Relaxed structures from a DFT study of HBr adsorbed on Si-terminated Mo3Si(110)

They can include metastable forms and reference structures, such as a clean host or a free molecule. Learned potentials proposed many of the starting structures, and made any amorphous part.

A slab (BrHMo48Si24), relaxed in rev-vdW-DF2 with the first 32 atoms held:
74
Lattice="11.9807 0 0 -3.9936 11.2955 0 0 0 22.5" pbc="T T F"
Si 5.99 0 6
Si 9.984 1.412 6
Si 1.997 2.824 6
Si 5.99 4.236 6
Si -1.997 5.648 6
Si 1.997 7.06 6
Si 5.99 8.472 6
Si -1.997 9.884 6
Mo 0.499 0.706 6.865
Mo 3.494 0.706 6.865
Mo -0.499 3.53 6.865
Mo 8.486 3.53 6.865
Mo 4.493 6.354 6.865
Mo 7.488 6.354 6.865
Mo 0.499 9.178 6.865
Mo 3.494 9.178 6.865
Mo 7.987 0.706 7.729
Mo 5.99 2.118 7.729
Mo 3.994 3.53 7.729
Mo 1.997 4.942 7.729
Mo 0 6.354 7.729
Mo -1.997 7.766 7.729
Mo 7.987 9.178 7.729
Mo 5.99 10.589 7.729
Mo 1.498 2.118 8.594
Mo 10.483 2.118 8.594
Mo 6.489 4.942 8.594
Mo 9.485 4.942 8.594
Mo 2.496 7.766 8.594
Mo 5.491 7.766 8.594
Mo -1.498 10.589 8.594
Mo 1.498 10.589 8.594
Si 0.007 0.013 9.438
Si 3.985 1.394 9.438
Si 7.991 2.829 9.444
Si -0.01 4.223 9.434
Si 4.003 5.659 9.438
Si 7.978 7.046 9.434
Si 0.006 8.48 9.44
Si 3.979 9.869 9.438
Mo 9.415 0.626 10.308
Mo 6.55 0.792 10.326
Mo 5.439 3.438 10.309
Mo 2.556 3.614 10.316
Mo 1.439 6.268 10.316
Mo -1.444 6.43 10.334
Mo -2.557 9.094 10.316
Mo 6.549 9.262 10.316
Mo 1.994 0.702 11.161
Mo 0.001 2.118 11.157
Mo 9.979 3.525 11.155
Mo 7.985 4.936 11.155
Mo 5.99 6.354 11.157
Mo 3.99 7.762 11.161
Mo 1.994 9.177 11.164
Mo 0.001 10.587 11.164
Mo 4.438 2.048 12.09
Mo 0.452 4.877 12.098
Mo 3.527 5.006 12.107
Mo 8.441 7.699 12.098
Mo -0.448 7.837 12.096
Mo 4.445 10.514 12.09
Mo 7.538 10.642 12.107
Mo 7.559 2.219 12.162
Si 6.046 0.079 12.693
Si 9.956 1.324 12.66
Si 2.038 2.885 12.685
Si 5.917 4.181 12.66
Si -1.96 5.699 12.717
Si 1.949 6.997 12.69
Si 6.034 8.531 12.685
Si -2.04 9.817 12.69
H 8.895 4.098 14.335
Br 8.138 3.035 15.036

A slab (BrHMo48Si24), relaxed in rev-vdW-DF2 with the first 32 atoms held:
74
Lattice="11.9807 0 0 -3.9936 11.2955 0 0 0 22.5" pbc="T T F"
Si 5.99 0 6
Si 9.984 1.412 6
Si 1.997 2.824 6
Si 5.99 4.236 6
Si -1.997 5.648 6
Si 1.997 7.06 6
Si 5.99 8.472 6
Si -1.997 9.884 6
Mo 0.499 0.706 6.865
Mo 3.494 0.706 6.865
Mo -0.499 3.53 6.865
Mo 8.486 3.53 6.865
Mo 4.493 6.354 6.865
Mo 7.488 6.354 6.865
Mo 0.499 9.178 6.865
Mo 3.494 9.178 6.865
Mo 7.987 0.706 7.729
Mo 5.99 2.118 7.729
Mo 3.994 3.53 7.729
Mo 1.997 4.942 7.729
Mo 0 6.354 7.729
Mo -1.997 7.766 7.729
Mo 7.987 9.178 7.729
Mo 5.99 10.589 7.729
Mo 1.498 2.118 8.594
Mo 10.483 2.118 8.594
Mo 6.489 4.942 8.594
Mo 9.485 4.942 8.594
Mo 2.496 7.766 8.594
Mo 5.491 7.766 8.594
Mo -1.498 10.589 8.594
Mo 1.498 10.589 8.594
Si 0.007 0.009 9.431
Si 3.983 1.399 9.444
Si 7.992 2.832 9.426
Si 4.002 5.662 9.437
Si 7.984 7.044 9.444
Si 0.008 8.48 9.435
Si 3.983 9.869 9.431
Si -0.001 4.235 9.463
Mo 9.421 0.616 10.314
Mo 6.551 0.79 10.317
Mo 5.435 3.441 10.309
Mo 2.536 3.619 10.312
Mo 1.433 6.267 10.331
Mo -1.414 6.416 10.344
Mo -2.56 9.098 10.312
Mo 6.548 9.264 10.317
Mo -0.013 2.106 11.136
Mo 9.975 3.5 11.135
Mo 1.992 0.702 11.164
Mo 7.967 4.92 11.157
Mo 5.994 6.362 11.16
Mo 3.998 7.78 11.159
Mo 2.009 9.185 11.155
Mo 0.004 10.596 11.159
Mo 3.551 5.033 12.035
Mo 4.454 2.061 12.113
Mo 7.531 2.18 12.106
Mo 8.439 7.731 12.119
Mo -0.397 7.902 12.057
Mo 4.446 10.525 12.102
Mo 7.529 10.651 12.109
Mo 0.384 4.815 12.24
Si 6.037 0.068 12.69
Si 9.941 1.349 12.686
Si 2.077 2.826 12.691
Si 5.931 4.171 12.684
Si 9.922 5.74 12.657
Si 1.947 6.987 12.699
Si 6.034 8.542 12.694
Si -2.04 9.82 12.689
H -0.842 5.269 13.604
Br 0.974 3.642 14.7

A slab (BrHMo48Si24), relaxed in rev-vdW-DF2 with the first 32 atoms held:
74
Lattice="11.9807 0 0 -3.9936 11.2955 0 0 0 22.5" pbc="T T F"
Si 5.99 0 6
Si 9.984 1.412 6
Si 1.997 2.824 6
Si 5.99 4.236 6
Si -1.997 5.648 6
Si 1.997 7.06 6
Si 5.99 8.472 6
Si -1.997 9.884 6
Mo 0.499 0.706 6.865
Mo 3.494 0.706 6.865
Mo -0.499 3.53 6.865
Mo 8.486 3.53 6.865
Mo 4.493 6.354 6.865
Mo 7.488 6.354 6.865
Mo 0.499 9.178 6.865
Mo 3.494 9.178 6.865
Mo 7.987 0.706 7.729
Mo 5.99 2.118 7.729
Mo 3.994 3.53 7.729
Mo 1.997 4.942 7.729
Mo 0 6.354 7.729
Mo -1.997 7.766 7.729
Mo 7.987 9.178 7.729
Mo 5.99 10.589 7.729
Mo 1.498 2.118 8.594
Mo 10.483 2.118 8.594
Mo 6.489 4.942 8.594
Mo 9.485 4.942 8.594
Mo 2.496 7.766 8.594
Mo 5.491 7.766 8.594
Mo -1.498 10.589 8.594
Mo 1.498 10.589 8.594
Si 0.004 0.005 9.444
Si 3.984 1.399 9.434
Si 7.997 2.835 9.438
Si -0.009 4.222 9.434
Si 4 5.657 9.44
Si 7.973 7.045 9.438
Si 0.007 8.485 9.438
Si 3.985 9.866 9.438
Mo 9.432 0.614 10.309
Mo 6.549 0.79 10.316
Mo 5.432 3.444 10.316
Mo 2.55 3.606 10.333
Mo 1.436 6.27 10.316
Mo -1.438 6.438 10.316
Mo -2.565 9.098 10.308
Mo 6.551 9.264 10.326
Mo 1.992 0.701 11.155
Mo -0.003 2.112 11.155
Mo 9.984 3.53 11.157
Mo 7.984 4.938 11.161
Mo 5.988 6.354 11.164
Mo 3.994 7.763 11.164
Mo 1.994 9.174 11.161
Mo 0 10.59 11.157
Mo 4.445 2.053 12.098
Mo 7.521 2.182 12.107
Mo 0.454 4.876 12.098
Mo 3.545 5.014 12.096
Mo 8.438 7.691 12.09
Mo -0.449 7.818 12.107
Mo 4.438 10.519 12.09
Mo 7.559 10.69 12.163
Si 6.032 0.061 12.685
Si 9.91 1.357 12.66
Si 2.034 2.877 12.716
Si 5.942 4.173 12.69
Si -1.953 5.707 12.685
Si 1.954 6.993 12.69
Si 6.046 8.55 12.693
Si -2.024 9.795 12.66
H 0.9 1.272 14.335
Br 0.148 0.209 15.04

A slab (BrHMo48Si24), relaxed in rev-vdW-DF2 with the first 32 atoms held:
74
Lattice="11.9807 0 0 -3.9936 11.2955 0 0 0 22.5" pbc="T T F"
Si 5.99 0 6
Si 9.984 1.412 6
Si 1.997 2.824 6
Si 5.99 4.236 6
Si -1.997 5.648 6
Si 1.997 7.06 6
Si 5.99 8.472 6
Si -1.997 9.884 6
Mo 0.499 0.706 6.865
Mo 3.494 0.706 6.865
Mo -0.499 3.53 6.865
Mo 8.486 3.53 6.865
Mo 4.493 6.354 6.865
Mo 7.488 6.354 6.865
Mo 0.499 9.178 6.865
Mo 3.494 9.178 6.865
Mo 7.987 0.706 7.729
Mo 5.99 2.118 7.729
Mo 3.994 3.53 7.729
Mo 1.997 4.942 7.729
Mo 0 6.354 7.729
Mo -1.997 7.766 7.729
Mo 7.987 9.178 7.729
Mo 5.99 10.589 7.729
Mo 1.498 2.118 8.594
Mo 10.483 2.118 8.594
Mo 6.489 4.942 8.594
Mo 9.485 4.942 8.594
Mo 2.496 7.766 8.594
Mo 5.491 7.766 8.594
Mo -1.498 10.589 8.594
Mo 1.498 10.589 8.594
Si 0.009 0.013 9.435
Si 3.98 1.399 9.437
Si 7.993 2.837 9.438
Si -0.007 4.221 9.438
Si 3.997 5.651 9.448
Si 7.977 7.047 9.434
Si 0.011 8.481 9.438
Si 3.984 9.871 9.433
Mo 9.424 0.62 10.317
Mo 6.549 0.791 10.316
Mo 5.42 3.455 10.314
Mo 2.559 3.618 10.329
Mo 1.454 6.261 10.319
Mo -1.437 6.439 10.315
Mo -2.557 9.092 10.316
Mo 6.549 9.262 10.319
Mo 1.992 0.702 11.159
Mo -0.003 2.112 11.159
Mo 9.98 3.526 11.159
Mo 7.989 4.944 11.155
Mo 5.988 6.355 11.161
Mo 3.997 7.767 11.159
Mo 1.999 9.182 11.156
Mo -0.003 10.584 11.159
Mo 4.436 2.038 12.085
Mo 7.537 2.171 12.107
Mo 0.439 4.857 12.084
Mo 8.439 7.701 12.102
Mo -0.467 7.828 12.107
Mo 4.446 10.522 12.103
Mo 7.535 10.656 12.101
Mo 3.567 5.046 12.2
Si 6.032 0.06 12.685
Si 9.939 1.345 12.688
Si 2.044 2.891 12.687
Si 5.966 4.152 12.665
Si -1.955 5.708 12.685
Si 1.925 7.013 12.669
Si 6.032 8.531 12.69
Si -2.045 9.819 12.688
Br 3.682 5.482 15.005
H 4.715 4.571 15.478
